Relaxed point defects in Ca3Ga2P4 (C2/c)

Each is one defect in a periodic cell, named by the atoms that it adds and removes. Nearby atoms may have rearranged, and its site needn't be the most stable one. Unless it was free, the lattice is the bulk crystal's, which may come from another functional.

Ca in place of one Ga atom (Ca19Ga11P24, charge -1), loosely relaxed in r2SCAN:
54
Lattice="0 9.8517 0 -6.4235 4.9258 6.4509 12.5058 0 6.4502" pbc="T T T"
Ca -0.058 0.957 1.517
Ga 3.689 3.766 2.566
Ga -2.596 8.673 2.625
P 1.267 3.506 2.74
P 1.833 8.86 2.733
Ca 1.451 6.205 3.017
P 5.057 1.77 3.192
Ca 4.696 8.611 3.338
Ca -1.539 3.698 3.356
P -1.503 6.649 3.35
P -1.954 10.736 3.587
P 4.296 5.786 3.664
Ca 2.471 1.375 3.797
Ca -0.024 8.87 4.849
Ca 6.194 3.877 4.854
Ga 9.915 1.183 5.837
Ga -2.641 11.05 5.807
Ga 3.604 6.103 5.872
P -4.434 5.774 6.03
P 8.167 5.788 6.079
P -4.981 11.531 6.141
Ca -4.896 8.61 6.288
Ca 7.68 8.588 6.314
P 1.8 10.698 6.312
P 7.614 1.685 6.36
P 1.322 6.617 6.356
P 11.038 3.205 6.543
Ca 1.351 3.643 6.56
Ca -1.628 6.188 6.622
Ca 11.001 6.174 6.62
P 4.727 8.121 6.609
P -1.554 13.056 6.604
P -2.07 9.006 6.795
P 10.508 8.973 6.815
Ca 4.645 11.064 6.756
P 4.194 4.033 6.857
Ga 8.741 3.72 7.04
Ga -3.893 13.523 7.003
Ga 2.412 8.635 7.179
Ca 6.163 5.895 8.048
Ca -0.178 10.736 8.169
Ga 3.586 3.725 9.11
P 8.104 4.058 9.267
P 1.852 8.955 9.434
Ca 1.405 6.204 9.476
P 7.589 8.158 9.514
Ca 7.698 11.109 9.54
P 1.266 13.087 9.595
P 4.707 11.552 9.84
Ca 4.654 8.583 9.89
P 4.21 5.78 10.075
Ga 8.705 6.12 10.25
Ga 2.397 11.049 10.307
Ca 6.128 13.789 11.276

Ga in place of one P atom (Ca18Ga13P23, charge -2), loosely relaxed in r2SCAN:
54
Lattice="0 9.8517 0 -6.4235 4.9258 6.4509 12.5058 0 6.4502" pbc="T T T"
Ca -0.022 0.988 1.613
Ga 3.6 3.792 2.659
P 1.894 8.934 2.815
Ga 1.244 3.302 3.116
Ca 1.482 6.146 3.143
Ca 4.707 8.634 3.349
P 4.856 1.683 3.35
Ca -1.601 3.697 3.433
P -1.517 6.66 3.356
P 4.413 5.845 3.648
P -2.033 10.727 3.593
Ga 2.44 1.256 3.735
Ca 6.216 3.932 4.822
Ca -0.065 8.901 4.829
Ga 9.932 1.187 5.828
Ga 3.656 6.121 5.838
Ga -2.642 11.023 5.843
P -4.447 5.789 6.042
P 1.881 10.672 6.045
P 8.182 5.788 6.072
P 7.626 1.686 6.332
Ca 1.398 3.648 6.263
P 1.348 6.638 6.331
Ca 7.702 8.59 6.31
P -4.974 11.554 6.252
P 11.033 3.208 6.505
Ca -4.867 8.612 6.46
Ca 4.659 11.081 6.479
Ca -1.62 6.193 6.603
Ca 11.017 6.163 6.63
P 4.771 8.14 6.623
P -1.57 13.07 6.604
P 4.24 4.049 6.84
P 10.523 8.98 6.833
P -2.002 9.004 6.853
Ga 8.752 3.716 7.039
Ga 2.446 8.657 7.087
Ga -3.879 13.566 7.052
Ca 6.158 5.9 8.045
Ca -0.114 10.814 8.065
Ga 3.595 3.725 9.066
Ga 9.874 8.669 9.079
P 8.066 4.056 9.264
P 1.818 8.97 9.331
Ca 1.338 6.17 9.49
P 7.559 8.144 9.514
P 1.291 13.068 9.538
Ca 7.65 11.093 9.552
Ca 4.633 8.596 9.839
P 4.705 11.552 9.829
P 4.186 5.784 10.058
Ga 8.681 6.122 10.259
Ga 2.396 11.045 10.289
Ca 6.111 13.8 11.292

Ga in place of one Ca atom (Ca17Ga13P24, charge +1), relaxed in r2SCAN:
54
Lattice="0 9.8517 0 -6.4235 4.9258 6.4509 12.5058 0 6.4502" pbc="T T T"
Ga -0.02 10.204 1.574
Ga 3.701 3.81 2.647
Ga -2.635 8.553 2.684
P 1.738 9.032 2.734
P 1.413 3.287 3.125
Ca -1.519 3.608 3.167
Ca 1.434 6.168 3.21
P 4.778 1.729 3.344
Ca 4.761 8.651 3.346
P -1.882 10.659 3.449
P -1.561 6.582 3.501
P 4.305 5.872 3.627
Ga 2.454 11.092 3.792
Ca 6.229 3.996 4.84
Ca -0.098 8.872 4.884
Ga -2.573 11.036 5.763
Ga 9.997 1.228 5.874
Ga 3.656 6.147 5.868
P 8.189 5.86 6.047
P 1.842 10.731 6.029
P -4.597 5.73 6.219
P -4.928 11.516 6.192
P 7.679 1.725 6.325
Ca 1.417 3.698 6.325
P 1.339 6.655 6.31
Ca 7.697 8.64 6.342
Ca 11.033 6.155 6.436
Ca -4.954 8.537 6.542
P 11.055 3.257 6.556
Ca -1.653 6.185 6.597
P 4.761 8.177 6.586
Ca 4.669 11.129 6.563
P -1.544 13.075 6.57
P -2.091 8.993 6.837
P 4.242 4.085 6.851
P 10.703 9.02 6.942
Ga 8.768 3.793 7.034
Ga 2.441 8.684 7.04
Ga -3.837 13.481 6.998
Ca 6.18 5.91 8.053
Ca -0.144 10.843 8.054
Ga 3.587 3.758 9.084
P 8.104 4.058 9.283
P 1.77 9.006 9.267
P 7.574 8.152 9.53
Ca 7.681 11.103 9.513
P 1.27 13.108 9.529
Ca 1.367 6.201 9.552
Ca 4.613 8.617 9.792
P 4.692 11.565 9.804
P 4.214 5.803 10.096
Ga 2.376 11.067 10.245
Ga 8.6 6.111 10.344
Ca 6.127 13.787 11.243

Ga in place of one Ca atom (Ca17Ga13P24, charge -1), relaxed in r2SCAN:
54
Lattice="0 9.8517 0 -6.4235 4.9258 6.4509 12.5058 0 6.4502" pbc="T T T"
Ca -0.067 0.951 1.574
Ga 3.7 3.723 2.593
P 1.844 8.955 2.826
P 1.376 3.19 2.887
Ca 1.445 6.114 3.195
P 4.802 1.679 3.332
Ca 4.682 8.591 3.35
P -1.514 6.609 3.372
Ca -1.555 3.645 3.46
P 4.299 5.772 3.615
P -2.041 10.706 3.617
Ga 2.462 11.055 3.748
Ca 6.218 3.913 4.812
Ca -0.089 8.902 4.854
Ga 9.909 1.164 5.822
Ga 3.636 6.136 5.854
Ga -2.718 11.036 5.861
P -4.479 5.767 6.046
P 1.832 10.843 6.001
P 8.146 5.745 6.069
Ga 1.573 3.646 6.189
P 7.61 1.687 6.332
P 1.341 6.657 6.288
Ca -4.912 8.571 6.313
Ca 7.689 8.576 6.275
P -5.05 11.514 6.302
P 11.034 3.181 6.545
Ca -1.604 6.129 6.534
Ca 10.967 6.135 6.578
P 4.759 8.16 6.584
Ca 4.663 11.101 6.561
P -1.654 13.063 6.602
P 4.175 4.043 6.832
P -2.066 8.985 6.831
P 10.507 8.953 6.83
Ga 2.401 8.729 6.964
Ga -3.933 13.542 7.046
Ga 8.738 3.692 7.063
Ca -0.121 10.964 8.005
Ca 6.156 5.876 8.054
Ga 3.534 3.691 9.068
Ga 9.875 8.643 9.074
P 1.743 8.99 9.226
P 8.097 4.025 9.295
Ca 1.338 6.136 9.332
P 7.566 8.124 9.533
Ca 7.631 11.076 9.523
P 1.247 13.058 9.651
Ca 4.575 8.578 9.768
P 4.67 11.527 9.813
P 4.154 5.764 10.045
Ga 8.679 6.091 10.271
Ga 2.354 11.007 10.287
Ca 6.081 13.774 11.28
